Relaxed structures: amorphous SiO2/HfO2 with an oxide layer of 75% Cs and 25% P

Each slab has the added oxide between SiO2 below and HfO2 above. Learned potentials melted, quenched and relaxed it. DFT then relaxed only its middle, for up to 12 steps.

A slab (Cs6Hf24O104P2Si24), relaxed in r2SCAN:
160
Lattice="10.5 0 0 0 10.5 0 0 0 30" pbc="T T F"
O 6.786 10.088 5.009
O 1.712 0.873 5.138
O 9.535 0.22 5.214
O 4.285 0.281 5.202
O 4.627 8.132 5.268
O 4.343 5.45 5.516
O 7.779 2.079 5.568
O 3.583 2.873 5.561
O 2.183 6.984 5.584
Si 5.308 9.598 5.62
Si 8.001 0.454 5.747
Si 3.167 1.306 5.77
Si 0.483 0.132 5.949
O 9.868 6.897 5.893
Si 3.774 6.914 5.98
O 8.024 4.979 6.16
O 0.832 9.074 6.222
Si 4.42 4.039 6.344
Si 0.841 7.464 6.372
Si 7.532 3.424 6.492
O 5.934 3.531 6.551
Si 8.569 6.41 6.783
O 7.524 7.674 7.025
O 5.565 9.463 7.217
O 7.997 10.326 7.276
O 0.487 0.898 7.396
O 3.092 1.121 7.375
O 3.866 6.94 7.625
O 8.294 2.97 7.844
Si 7.041 9.083 7.778
O 3.903 4.361 7.858
O 1.005 6.893 7.896
Si 1.804 0.98 8.341
O 9.058 6.115 8.293
Si 3.947 5.738 8.731
Si 10.427 6.497 9.002
O 6.272 1.751 9.161
O 2.169 10.145 9.227
Si 7.812 2.347 9.265
O 7.296 8.785 9.331
O 1.634 2.198 9.404
O 0.268 5.096 9.737
O 5.193 6.058 9.738
O 8.816 1.169 9.782
O 2.704 5.753 9.788
O 0.057 7.745 10.048
O 3.864 8.194 10.213
O 4.026 2.766 10.333
O 4.48 0.194 10.406
Si 5.201 1.63 10.383
Si 3.223 9.645 10.371
O 7.744 3.417 10.493
Si 2.467 2.571 10.739
Si 1.501 5.309 10.752
Si 7.566 8.419 10.889
Si 4.811 7.094 10.997
Si 9.045 0.621 11.296
O 8.588 7.237 11.409
O 1.917 3.923 11.451
O 6.146 7.949 11.479
O 8.126 9.801 11.548
O 0.102 0.417 11.59
Si 10.236 7.503 11.653
O 5.99 1.924 11.778
O 2.419 9.576 11.792
O 0.819 6.217 11.936
O 2.365 1.569 11.984
Si 7.35 2.864 12.002
O 4.228 6.408 12.291
O 8.523 1.745 12.361
Si 1.475 0.244 12.463
O 10.445 8.472 12.851
O 7.183 3.942 13.111
Cs 4.322 3.909 13.511
Cs 10.293 3.68 13.885
O 1.417 0.254 14.038
Cs 7.069 6.51 14.057
Cs 2.353 7.658 14.114
Cs 9.264 10.018 15.002
O 9.498 6.138 15.559
Cs 3.558 0.764 15.82
O 8.574 2.545 15.88
O 1.048 5.017 16.612
P -0.001 6.165 16.644
O 6.41 1.468 16.68
P 7.385 2.685 16.736
O 6.641 4.05 16.725
O 0.655 7.585 16.769
O 9.954 5.91 18.125
O 7.742 2.579 18.328
O 4.936 6.401 18.38
O 5.013 9.76 18.392
O 2.286 9.901 18.43
O 10.29 9.966 18.44
O 2.349 2.747 18.471
O 10.352 2.752 18.498
O 7.419 6.42 18.526
O 7.502 9.727 18.522
O 5.184 2.83 18.63
Hf 1.044 4.455 18.725
Hf 6.124 4.714 18.692
O 2.053 6.366 18.704
Hf 1.052 8.246 18.687
Hf 6.197 0.97 18.774
Hf 0.962 1.094 18.945
Hf 6.191 8.077 18.923
Hf 3.698 2.837 20.011
Hf 8.942 2.814 20.006
Hf 3.567 6.341 20.003
Hf 8.836 6.256 19.95
O 9.991 7.964 19.956
Hf 3.635 9.817 19.999
Hf 8.884 9.807 19.967
O 4.752 1.01 20.245
O 10.048 4.588 20.212
O 4.735 4.661 20.218
O 7.478 4.496 20.311
O 4.766 8.072 20.326
O 7.495 1.079 20.405
O 10.026 1.068 20.368
O 2.254 4.497 20.435
O 2.232 8.186 20.441
O 2.245 1.048 20.488
O 7.505 8.064 20.494
O 3.39 2.817 22.122
O 8.641 2.813 22.118
O 3.39 6.315 22.12
O 8.639 6.311 22.118
O 3.39 9.814 22.121
O 8.639 9.811 22.119
O 0.861 2.813 22.317
O 6.112 2.812 22.315
O 0.862 6.314 22.315
O 6.111 6.312 22.314
O 0.862 9.814 22.316
O 6.111 9.812 22.314
Hf 1.974 1.064 22.605
Hf 7.224 1.062 22.601
Hf 1.975 4.565 22.605
Hf 7.225 4.562 22.601
Hf 1.976 8.064 22.603
Hf 7.224 8.063 22.601
Hf 4.639 2.812 23.706
Hf 9.887 2.812 23.704
Hf 4.638 6.312 23.704
Hf 9.887 6.311 23.704
Hf 4.638 9.811 23.705
Hf 9.888 9.811 23.705
O 0.532 1.062 24.128
O 3.341 1.065 24.079
O 5.783 1.062 24.127
O 8.59 1.065 24.076
O 0.531 4.562 24.126
O 3.341 4.569 24.08
O 5.783 4.561 24.126
O 8.591 4.564 24.077
O 0.532 8.063 24.128
O 3.341 8.065 24.079
O 5.784 8.062 24.124
O 8.59 8.063 24.076

A slab (Cs6Hf24O104P2Si24), relaxed in r2SCAN:
160
Lattice="10.5 0 0 0 10.5 0 0 0 30" pbc="T T F"
O 10.209 9.089 5.123
O 7.659 10.104 5.113
O 9.969 1.146 5.21
O 5.818 1.536 5.228
O 5.078 9.391 5.188
O 4.571 6.675 5.304
O 2.568 8.235 5.323
O 1.618 2.688 5.473
Si 9.177 10.267 5.643
Si 6.171 0 5.689
O 4.926 4.071 5.675
O 2.42 5.132 5.715
Si 4.148 8.184 5.777
Si 1.2 8.951 5.837
O 1.77 10.483 5.849
O 7.561 3.459 5.862
Si 0.911 1.338 5.979
Si 6.017 2.934 6.067
Si 4.015 5.354 6.092
Si 1.333 4.062 6.308
O 10.188 4.301 6.315
Si 8.727 3.839 6.952
O 0.701 8.116 7.141
O 6.209 0.022 7.319
O 9.097 10.41 7.283
O 4.386 8.223 7.4
O 0.667 1.459 7.579
O 5.759 2.565 7.638
O 4.184 5.686 7.701
O 1.819 3.884 7.83
O 8.077 5.046 7.813
O 8.884 2.545 7.925
Si 9.695 1.157 8.169
Si 5.887 1.155 8.429
Si 4.749 7.035 8.46
O 6.361 6.863 8.67
Si 0.97 7.788 8.676
O 1.45 6.239 8.899
Si 7.373 5.686 9.113
O 2.154 8.85 9.078
O 4.575 0.697 9.25
Si 1.728 4.658 9.256
O 7.064 1.294 9.555
O 9.869 0.664 9.666
O 10.306 8.112 9.74
O 6.488 4.565 9.91
O 4.109 7.422 9.936
O 3.158 4.386 10.008
O 8.396 6.306 10.171
O 0.605 4.063 10.271
Si 2.947 8.476 10.421
Si 4.37 0.629 10.856
Si 7.101 1.344 11.177
O 3.543 9.776 11.191
Si 10.009 0.651 11.263
O 3.708 2.027 11.285
Si 0.191 8.175 11.326
Si 3.484 3.636 11.41
Si 6.441 4.322 11.507
O 1.828 7.826 11.45
O 5.788 0.496 11.657
O 0.467 1.842 11.742
Si 8.184 6.778 11.736
O 8.471 0.785 11.799
O 6.961 2.825 11.802
O 0.041 9.72 11.815
Si 0.586 3.508 11.857
O 4.857 4.326 12.002
O 7.347 8.035 12.131
O 9.799 7.111 12.15
O 7.31 5.422 12.316
O 2.185 3.794 12.359
O 10.09 4.088 12.891
Cs 4.897 7.245 13.124
Cs 1.156 6.129 14.578
Cs 7.899 10.052 14.577
Cs 6.705 3.387 15.13
Cs 10.266 2.663 15.626
O 9.255 5.23 15.921
O 0.404 10.42 15.898
O 4.253 7.346 15.969
O 6.374 5.947 16.13
Cs 3.818 10.292 16.086
O 9.564 8.293 16.183
Hf 8.332 6.676 16.562
O 7.306 1.334 16.718
P 5.502 7.087 16.737
O 6.556 8.262 16.714
P 0.226 9.184 16.727
O 1.492 8.302 16.799
O 5.33 6.879 18.28
O 0.017 9.522 18.263
Hf 6.773 1.139 18.529
O 5.575 2.741 18.494
O 8.11 6.767 18.479
O 2.828 3.046 18.552
O 2.8 6.343 18.601
O 5.421 9.975 18.615
O 0.302 3.019 18.673
O 0.305 6.396 18.713
O 8.005 9.861 18.651
O 2.555 10.121 18.707
Hf 1.664 8.062 18.95
Hf 6.836 8.344 19.035
Hf 1.735 1.419 19.134
Hf 1.647 4.717 19.107
O 8.365 1.445 19.865
O 8.387 4.665 20.05
Hf 4.47 3.041 20.082
Hf 4.26 6.375 20.149
Hf 9.36 6.394 20.145
Hf 9.402 9.922 20.113
Hf 9.445 3.07 20.204
Hf 4.157 10.056 20.189
O 3.141 8.202 20.311
O 3.106 1.37 20.499
O 3.054 4.706 20.49
O 8.315 8.208 20.507
O 0.378 8.348 20.543
O 0.346 1.08 20.551
O 5.596 1.187 20.629
O 5.534 4.803 20.584
O 5.598 8.185 20.619
O 0.372 4.738 20.674
O 4.445 2.982 22.267
O 9.694 2.98 22.262
O 4.448 6.48 22.266
O 9.699 6.483 22.265
O 4.448 9.983 22.267
O 9.697 9.984 22.265
O 1.723 2.982 22.465
O 6.973 2.981 22.462
O 1.726 6.48 22.463
O 6.976 6.481 22.46
O 1.726 9.982 22.463
O 6.974 9.981 22.469
Hf 0.612 1.23 22.748
Hf 0.612 4.731 22.749
Hf 5.862 4.731 22.749
Hf 0.614 8.231 22.749
Hf 5.862 1.231 22.752
Hf 5.863 8.23 22.751
Hf 8.449 2.98 23.85
Hf 3.197 2.981 23.854
Hf 3.2 6.479 23.853
Hf 8.448 6.48 23.85
Hf 3.2 9.981 23.852
Hf 8.452 9.98 23.854
O 4.496 1.232 24.224
O 9.747 1.232 24.222
O 4.495 4.73 24.223
O 9.745 4.73 24.22
O 4.496 8.229 24.223
O 9.747 8.232 24.221
O 2.054 1.231 24.276
O 7.306 1.233 24.278
O 2.053 4.731 24.278
O 7.304 4.731 24.273
O 2.056 8.232 24.275
O 7.305 8.228 24.277

A slab (Cs6Hf24O104P2Si24), relaxed in r2SCAN:
160
Lattice="10.5 0 0 0 10.5 0 0 0 31" pbc="T T F"
O 7.376 3.233 5.243
O 6.539 0.26 5.651
Si 7.037 1.801 6.028
O 9.09 5.178 6.143
O 6.461 5.6 6.197
Si 7.638 4.477 6.284
O 8.537 1.467 6.556
O 10.352 9.984 6.613
O 4.227 7.091 6.657
O 6.605 8.215 6.716
O 0.634 2.072 6.836
O 5.668 2.308 6.768
O 10.481 7.232 6.871
Si 6.073 9.755 6.868
Si 5.798 6.813 7.026
O 4.453 9.65 7.005
Si 9.944 0.983 7.143
O 2.06 8.692 7.138
O 3.15 3.108 7.233
O 0.946 4.693 7.245
Si 10.15 5.696 7.269
Si 0.469 8.68 7.388
Si 3.575 8.362 7.475
Si 1.544 3.213 7.574
O 7.687 3.846 7.782
Si 4.573 2.698 7.894
O 6.627 10.364 8.284
O 5.784 6.479 8.634
O 9.738 0.863 8.743
O 4.537 1.378 8.85
O 5.279 3.87 8.809
O 9.519 5.755 8.762
O 0.088 8.867 8.971
O 3.736 7.984 9.064
O 1.504 2.949 9.162
Si 6.876 3.673 9.166
Si 5.978 0.838 9.415
O 6.984 2.106 9.561
Si 4.897 7.141 9.822
Si 9.828 10.043 9.785
Si 9.176 5.304 10.24
O 7.746 4.488 10.262
O 8.64 9.144 10.533
Si 0.8 3.3 10.64
O 0.13 4.765 10.712
O 4.168 6.105 10.826
O 5.8 8.104 10.771
O 5.833 0.319 10.903
O 9.997 2.446 11.05
O 0.067 0.079 11.101
O 8.895 6.58 11.1
Si 8.925 8.031 11.721
O 1.99 3.269 11.767
Cs 2.858 0.083 12.112
Si 9.793 1.193 12.103
O 8.152 0.836 12.204
Si 3.66 6.487 12.332
O 2.336 7.411 12.252
Si 6.564 0.591 12.351
Si 6.074 8.234 12.376
O 10.282 8.213 12.567
O 7.623 7.896 12.713
O 6 9.707 13.036
O 5.8 1.768 13.13
O 3.348 5.137 13.135
O 4.942 7.262 13.058
Si 2.482 3.769 13.24
O 0.056 1.331 13.43
Si 1.159 7.821 13.378
O 3.47 2.672 13.867
O 0.878 6.4 14.148
O 1.25 3.998 14.3
O 1.717 8.888 14.358
Si 4.833 1.944 14.455
O 9.459 5.011 14.976
P 0.428 5.178 14.995
O 4.453 0.705 15.309
O 5.671 3.106 15.329
Cs 7.269 6.715 15.538
Cs 1.317 0.81 15.662
O 0.975 5.337 16.425
O 7.45 1.773 16.63
P 6.448 2.912 16.674
O 7.05 4.272 17.059
Cs 2.343 7.846 17.134
O 9.731 3.354 17.483
O 9.791 10.345 17.474
Cs 5.637 10.07 17.666
O 5.445 2.69 17.837
O 9.955 7.328 17.949
Cs 2.565 3.199 17.992
Hf 9.91 5.252 18.044
Hf 9.079 1.624 18.185
Hf 9.729 9.042 18.959
Hf 6.402 4.138 19.14
O 5.282 5.805 19.128
O 8.161 5.498 19.154
O 0.226 1.691 19.319
O 8.118 10.333 19.395
O 0.694 4.999 19.459
O 7.774 2.444 19.571
O 4.19 0.552 20.051
O 0.668 9.697 20.113
O 4.66 3.684 20.402
O 3.557 7.731 20.444
O 8.538 8.104 20.644
Hf 4.341 5.927 20.878
Hf 7.943 6.199 21.042
Hf 0.67 1.034 21.055
O 2.117 2.745 21.13
O 7.111 4.274 21.075
O 5.865 9.083 21.221
Hf 7.659 9.799 21.247
Hf 4.09 2.044 21.321
Hf 3.972 9.423 21.275
Hf 0.863 4.415 21.358
Hf 7.98 2.609 21.59
O 9.937 2.939 21.592
O 9.254 0.572 21.849
O 2.535 5.521 21.816
O 2.605 0.427 21.942
O 6.232 1.248 21.858
O 9.646 5.69 21.86
O 6.016 6.327 21.877
O 0.803 4.419 23.508
O 4.297 4.419 23.507
O 7.8 4.424 23.502
O 0.797 9.67 23.505
O 4.306 9.671 23.503
O 7.796 9.672 23.506
O 0.799 1.695 23.705
O 4.302 1.695 23.699
O 7.8 1.7 23.69
O 0.802 6.944 23.701
O 4.3 6.947 23.697
O 7.799 6.947 23.698
Hf 2.549 0.582 23.988
Hf 6.052 0.579 23.988
Hf 9.547 0.582 23.989
Hf 2.55 5.83 23.993
Hf 6.049 5.831 23.988
Hf 9.549 5.833 23.988
Hf 0.8 3.168 25.093
Hf 4.302 3.164 25.09
Hf 7.8 3.166 25.084
Hf 0.8 8.416 25.088
Hf 4.301 8.416 25.088
Hf 7.799 8.416 25.089
O 2.551 2.017 25.516
O 6.054 2.015 25.513
O 9.545 2.018 25.515
O 2.549 4.458 25.467
O 6.048 4.457 25.458
O 9.548 4.46 25.46
O 2.551 7.268 25.516
O 6.048 7.266 25.515
O 9.55 7.268 25.514
O 2.55 9.709 25.457
O 6.049 9.708 25.464
O 9.545 9.709 25.461

A slab (Cs6Hf24O104P2Si24), relaxed in r2SCAN:
160
Lattice="10.5 0 0 0 10.5 0 0 0 31" pbc="T T F"
O 6.931 1.698 5.456
O 6.355 4.455 5.686
O 7.755 9.486 5.68
O 8.863 3.273 5.805
O 6.727 7.056 5.955
O 9.401 7.14 6.043
Si 7.271 3.165 6.1
Si 6.895 0.259 6.258
O 0.881 2.665 6.293
Si 8.002 7.991 6.342
O 5.298 10.439 6.26
O 4.234 6.1 6.37
Si 5.842 5.8 6.501
O 1.516 6.285 6.509
O 3.029 1.208 6.878
Si 10.006 3.238 6.942
O 3.01 3.944 6.9
Si 10.464 6.344 7.049
Si 2.876 5.554 7.094
Si 2.219 2.569 7.212
O 10.113 4.796 7.388
Si 4.367 0.51 7.463
O 7.133 3.147 7.713
O 7.339 0.576 7.816
O 8.03 8.326 7.926
O 6.109 5.636 8.088
O 9.803 2.257 8.261
O 5.075 1.674 8.366
O 4.183 9.731 8.425
O 10.271 7.116 8.473
Si 6.678 1.872 8.583
O 2.779 5.827 8.694
O 1.797 2.549 8.792
Si 8.895 7.682 9.131
Si 0.351 2.216 9.491
Si 6.435 6.383 9.467
O 5.579 7.76 9.547
O 8.024 6.469 9.646
Si 4.339 8.802 9.747
O 6.885 2.184 10.16
Si 2.688 6.268 10.236
O 3.099 7.854 10.182
O 0.541 0.848 10.348
O 9.288 8.638 10.345
O 10.302 3.322 10.532
O 6.231 5.435 10.726
O 3.74 5.249 10.985
O 1.316 6.007 11.015
O 4.54 9.901 10.951
O 7.019 9.486 11.146
Si 8.495 9.057 11.72
Si 6.721 2.496 11.756
Si 5.109 5.184 11.814
Si 0.147 0.475 11.908
O 9.115 0.055 12.047
Cs 3.033 2.291 11.992
Si 5.788 10.032 11.984
Si 9.811 3.268 12.085
O 8.193 2.972 12.276
O 5.609 3.651 12.252
O 6.069 1.114 12.409
O 1.143 9.84 12.463
Si 1.079 5.682 12.645
O 0.136 1.957 12.692
O 10.186 4.703 12.7
O 5.133 6.379 12.923
O 8.438 8.178 12.992
O 3.069 8.13 13.119
O 0.704 7.169 13.245
O 2.236 4.878 13.337
O 5.448 9.105 13.292
Si 1.518 8.569 13.546
Si 4.539 7.757 13.592
Cs 7.947 5.829 14.324
O 1.387 9.148 14.994
O 4.596 7.518 15.199
Cs 9.035 10.207 15.233
Cs 4.578 0.144 16.34
Cs 2.157 4.441 16.308
O 9.979 5.245 16.364
O 5.143 5.385 16.431
P 5.095 6.907 16.573
O 6.424 7.535 16.886
O 6.798 2.27 17.17
O 7.732 5.016 17.503
P 9.128 5.654 17.513
O 8.939 7.215 17.482
O 4.039 7.37 17.586
O 7.124 10.055 17.562
Cs 1.125 8.282 17.704
Hf 5.995 3.934 17.859
O 4.193 2.964 18.048
O 9.366 1.8 18.486
Hf 7.608 8.365 18.536
Hf 7.459 1.193 18.683
O 9.775 5.335 18.877
O 5.479 5.477 19.297
O 8.82 9.884 19.3
O 2.061 0.659 19.413
O 5.342 0.734 19.411
O 2.491 6.067 19.418
Hf 3.638 1.993 19.67
O 6.609 3.146 19.716
Hf 4.202 7.029 19.682
O 1.764 3.235 19.77
O 5.966 8.348 19.752
Hf 0.148 2.027 19.916
O 8.565 7.521 20.337
O 3.624 8.721 20.64
O 9.614 3.379 20.799
Hf 9.227 5.307 20.825
O 0.612 8.633 20.8
Hf 2.258 4.831 20.911
Hf 5.483 9.959 20.936
O 3.951 3.424 21.027
Hf 5.735 4.444 21.006
Hf 2.047 9.913 21.034
Hf 9.245 9.214 21.082
O 7.353 0.136 21.369
O 0.284 0.664 21.457
O 3.831 0.663 21.507
O 7.347 5.537 21.534
O 0.52 5.786 21.518
O 4.051 5.931 21.478
O 2.135 4.627 23.141
O 5.641 4.629 23.139
O 9.144 4.622 23.139
O 2.14 9.878 23.144
O 5.643 9.878 23.143
O 9.139 9.872 23.141
O 2.141 1.903 23.332
O 5.64 1.904 23.329
O 9.14 1.898 23.335
O 9.142 7.149 23.332
O 2.141 7.153 23.333
O 5.64 7.155 23.33
Hf 0.391 0.784 23.624
Hf 3.89 0.787 23.624
Hf 7.389 0.785 23.625
Hf 0.39 6.033 23.625
Hf 3.889 6.039 23.622
Hf 7.39 6.036 23.62
Hf 2.14 3.371 24.723
Hf 5.641 3.372 24.72
Hf 9.141 3.37 24.724
Hf 2.141 8.62 24.725
Hf 5.641 8.621 24.724
Hf 9.141 8.618 24.724
O 3.891 2.222 25.15
O 0.388 4.66 25.1
O 3.889 4.662 25.091
O 7.39 4.663 25.091
O 7.389 7.47 25.147
O 0.388 9.91 25.096
O 3.891 9.912 25.095
O 7.391 9.912 25.099
O 0.392 2.219 25.15
O 7.387 2.222 25.15
O 0.391 7.469 25.151
O 3.892 7.47 25.151

A slab (Cs6Hf24O104P2Si24), relaxed in r2SCAN:
160
Lattice="10.5 0 0 0 10.5 0 0 0 31" pbc="T T F"
O 0.493 5.216 5.382
O 2.573 7.153 5.57
O 10.473 7.84 5.825
O 10.097 2.412 5.985
Si 1.056 6.641 6.007
O 5.292 7.533 6.089
O 3.752 9.564 6.122
O 7.954 8.522 6.235
Si 0.107 3.94 6.374
O 7.368 5.939 6.449
Si 3.743 7.962 6.422
O 5.491 1.182 6.588
Si 6.806 7.455 6.705
O 10.063 10.273 6.712
Si 9.496 8.738 6.777
O 2.925 1.389 6.861
Si 4.159 0.345 7.014
O 8.011 1.134 7.122
Si 9.605 1.288 7.094
O 1.523 3.655 7.078
O 6.892 3.44 7.242
O 9.396 4.462 7.311
Si 6.64 1.864 7.519
Si 7.82 4.749 7.475
O 1.114 6.364 7.599
Si 2.595 2.684 7.751
O 3.295 7.754 7.986
O 3.906 3.559 8.07
O 6.683 7.696 8.317
O 9.544 8.254 8.338
O 5.128 5.672 8.539
O 10.08 1.79 8.588
O 4.412 10.347 8.55
Si 2.109 6.927 8.731
O 7.615 5.301 8.993
O 6.284 1.548 9.085
O 2.072 2.208 9.188
Si 4.027 4.717 9.191
Si 6.416 6.373 9.201
O 2.72 5.631 9.485
Si 5.268 0.473 9.759
O 1.212 7.811 9.763
Si 10.092 8.051 9.825
Si 0.603 2.123 9.881
O 0.384 3.644 10.541
O 4.482 4.113 10.607
O 9.373 6.782 10.561
O 5.989 9.79 10.625
O 6.072 6.744 10.695
O 9.675 9.333 10.725
O 4.325 1.264 10.78
O 0.624 1.185 11.178
Si 0.814 4.092 12.062
Si 4.003 4.267 12.138
O 2.396 4.569 12.236
Si 9.225 6.48 12.153
Si 6.184 9.594 12.228
Si 6.132 6.561 12.281
Si 9.314 9.44 12.306
Si 4.056 1.256 12.372
O 10.285 5.3 12.511
O 2.574 0.777 12.648
O 7.676 6.077 12.568
O 7.751 9.88 12.555
O 4.96 5.497 12.73
O 5.842 8.089 12.806
Si 0.956 1.16 12.916
O 4.33 2.823 12.851
Cs 7.905 3.119 12.852
O 9.524 7.909 12.896
O 5.211 0.203 12.952
O 0.6 2.82 13.048
O 10.202 0.013 13.073
O 1.162 1.131 14.586
O 6.197 4.294 15.086
O 3.496 0.877 15.312
O 8.67 4.635 15.33
Cs 3.349 4.431 15.636
Cs 6.06 1.258 15.687
P 2.106 1.007 15.843
Cs 4.02 8.289 15.875
P 7.337 4.579 16.034
Cs 9.576 7.511 16.083
Cs 9.476 1.53 16.368
O 1.825 2.276 16.706
O 1.685 10.268 16.691
O 1.821 6.437 16.767
O 7.068 5.9 16.853
O 7.467 9.748 17.043
O 7.392 3.423 17.125
O 3.138 1.046 18.629
O 0.388 4.438 18.63
O 2.878 4.515 18.614
Hf 1.713 6.328 18.604
O 5.549 8.039 18.613
O 2.935 8.16 18.608
O 5.476 4.553 18.711
O 0.414 8.198 18.664
O 0.512 1.07 18.758
O 6.081 1.124 18.816
Hf 6.658 6.289 18.838
Hf 6.959 9.58 18.828
Hf 1.865 2.76 18.866
Hf 1.849 9.862 18.852
Hf 6.851 3.045 19.06
O 8.077 7.688 19.218
O 7.933 4.916 19.58
O 8.615 2.547 19.855
O 8.586 10.037 19.954
Hf 4.453 1.037 20.219
Hf 9.752 4.425 20.204
Hf 4.231 8.083 20.233
Hf 9.728 8.195 20.208
Hf 9.826 1.041 20.314
Hf 4.162 4.604 20.264
O 3.209 2.77 20.43
O 3.075 6.354 20.378
O 3.183 9.864 20.457
O 0.092 6.314 20.594
O 0.549 2.818 20.718
O 5.716 2.872 20.748
O 5.65 6.334 20.681
O 0.544 9.801 20.717
O 5.696 9.766 20.69
O 4.541 1.068 22.376
O 9.791 1.065 22.372
O 4.541 4.571 22.378
O 9.792 4.566 22.368
O 4.54 8.068 22.379
O 9.79 8.065 22.369
O 1.821 1.064 22.575
O 7.07 1.064 22.562
O 1.822 4.563 22.572
O 7.071 4.564 22.563
O 1.821 8.066 22.574
O 7.067 8.062 22.57
Hf 0.708 2.814 22.857
Hf 5.956 2.813 22.853
Hf 0.708 6.314 22.854
Hf 5.953 6.312 22.861
Hf 0.707 9.813 22.857
Hf 5.956 9.814 22.856
Hf 3.295 1.064 23.963
Hf 8.541 1.062 23.954
Hf 3.293 4.564 23.965
Hf 8.544 4.561 23.953
Hf 3.293 8.064 23.965
Hf 8.544 8.06 23.955
O 4.591 2.817 24.33
O 9.839 2.817 24.328
O 4.59 6.315 24.34
O 9.839 6.311 24.325
O 4.592 9.817 24.334
O 9.84 9.81 24.328
O 2.148 2.814 24.389
O 7.397 2.812 24.377
O 2.147 6.315 24.384
O 7.398 6.31 24.383
O 2.149 9.815 24.388
O 7.399 9.815 24.378

A slab (Cs6Hf24O104P2Si24), relaxed in r2SCAN:
160
Lattice="10.5 0 0 0 10.5 0 0 0 30" pbc="T T F"
O 1.396 0.926 5.051
O 4.021 1.155 5.093
O 2.792 8.955 5.098
O 6.609 2.054 5.247
O 0.823 3.657 5.357
Si 2.76 0.124 5.512
O 9.337 1.757 5.499
O 4.261 6.503 5.548
O 4.731 3.863 5.622
Si 0.438 2.083 5.742
Si 5.057 2.26 5.779
O 1.676 6.366 5.946
Si 2.963 7.455 5.929
O 9.622 5.495 6.158
Si 7.914 2.068 6.252
Si 0.707 5.04 6.295
Si 5.08 5.308 6.347
O 6.716 5.609 6.359
Si 8.201 5.135 6.928
Cs 9.844 9.345 6.883
O 8.079 3.522 6.956
O 2.84 0.066 7.131
O 0.707 1.94 7.324
O 7.493 1.018 7.442
O 5.08 1.998 7.392
O 3.342 8.028 7.406
O 5.368 9.921 7.706
O 1.086 4.467 7.807
O 4.499 5.243 7.876
Si 3.788 9.513 7.899
Si 6.01 0.874 8.121
O 8.447 5.785 8.385
Si 0.792 3.009 8.526
O 2.078 2.461 9.42
O 9.96 2.719 9.357
O 9.388 8.051 9.364
O 3.334 9.568 9.433
Si 4.162 5.654 9.461
O 6.143 1.187 9.649
O 10.013 0.203 9.661
Si 9.004 6.5 9.743
O 3.529 7.097 9.809
O 3.061 4.67 10.139
O 10.266 5.607 10.25
O 5.547 5.247 10.254
Si 10.086 9.237 10.332
O 1.088 8.588 10.446
Si 2.777 8.447 10.54
Si 10.148 1.73 10.717
Si 2.466 1.832 10.904
O 7.954 6.564 10.941
O 3.935 1.095 11.039
Si 5.547 1.357 11.14
O 1.107 1.054 11.313
O 8.784 1.439 11.57
O 5.738 2.896 11.635
O 10.466 3.237 11.633
O 9.061 9.373 11.64
Si 2.839 4.545 11.748
Si 5.64 4.528 11.723
Si 0.007 4.825 11.67
O 6.485 0.302 11.986
O 3.174 8.593 12.029
O 2.662 2.973 12.059
Si 8.139 0.124 12.25
O 1.496 5.31 12.209
O 4.232 4.955 12.479
O 6.832 5.043 12.642
Si 8.015 6.197 12.562
O 9.456 5.393 12.758
O 7.888 7.373 13.554
O 8.361 0.124 13.837
Cs 5.1 7.89 13.866
Cs 0.362 8.045 13.961
Cs 4.394 2.161 14.83
Cs 0.076 3.01 14.768
Si 7.635 0.253 15.326
O 7.613 2.011 15.429
O 6.147 10.284 15.42
O 2.707 5.376 15.71
O 8.086 4.349 16.287
O 0.306 5.859 16.339
O 8.762 10.159 16.345
P 7.502 2.969 16.663
P 1.799 5.529 16.886
O 6.031 3.061 17.122
O 8.05 7.408 17.189
Hf 9.141 5.83 17.428
Cs 5.17 8.066 17.511
O 1.594 4.181 17.649
O 8.405 2.364 17.718
O 2.166 6.758 17.788
Hf 8.846 9.049 18.017
O 10.149 7.331 18.707
O 3.066 9.47 18.878
O 7.302 9.755 18.879
O 0.081 9.867 18.884
O 9.788 4.785 19.001
O 3.643 4.498 19.11
O 7.036 4.652 19.088
Hf 5.347 3.322 19.157
Hf 1.473 8.316 19.191
O 3.814 1.892 19.303
O 0.076 2.27 19.343
Hf 1.982 3.046 19.461
Hf 8.668 3.041 19.644
O 6.668 2.025 19.838
O 5.102 6.812 20.389
Hf 3.405 0.14 20.462
O 1.671 6.79 20.522
Hf 7.161 0.186 20.64
Hf 0.02 0.511 20.63
Hf 10.145 5.952 20.614
Hf 3.464 5.712 20.667
Hf 6.815 5.827 20.715
O 8.455 6.913 20.661
O 1.863 1.456 20.801
O 8.793 1.549 20.95
O 1.779 4.256 21.017
O 1.655 9.444 21.035
O 5.244 9.952 21.031
O 5.247 4.265 21.087
O 8.837 9.604 21.137
O 8.725 4.391 21.183
O 3.486 0.231 22.744
O 6.976 0.231 22.744
O 10.476 0.231 22.741
O 3.484 5.48 22.742
O 6.978 5.481 22.742
O 10.481 5.482 22.741
O 3.483 2.95 22.933
O 6.985 2.951 22.934
O 10.481 2.951 22.93
O 3.48 8.201 22.942
O 6.974 8.2 22.943
O 10.476 8.202 22.945
Hf 1.732 4.065 23.219
Hf 5.233 4.068 23.219
Hf 8.732 4.066 23.221
Hf 1.728 9.313 23.226
Hf 5.228 9.318 23.231
Hf 8.725 9.314 23.228
Hf 3.48 1.479 24.326
Hf 6.98 1.48 24.328
Hf 10.479 1.478 24.325
Hf 3.479 6.726 24.331
Hf 6.975 6.725 24.332
Hf 10.477 6.725 24.331
O 1.728 0.179 24.698
O 5.229 0.183 24.707
O 8.726 0.18 24.7
O 1.729 2.621 24.744
O 5.231 2.626 24.746
O 1.728 5.426 24.697
O 5.229 5.428 24.701
O 8.729 5.428 24.699
O 8.733 2.623 24.75
O 1.728 7.869 24.753
O 5.225 7.872 24.76
O 8.724 7.87 24.755
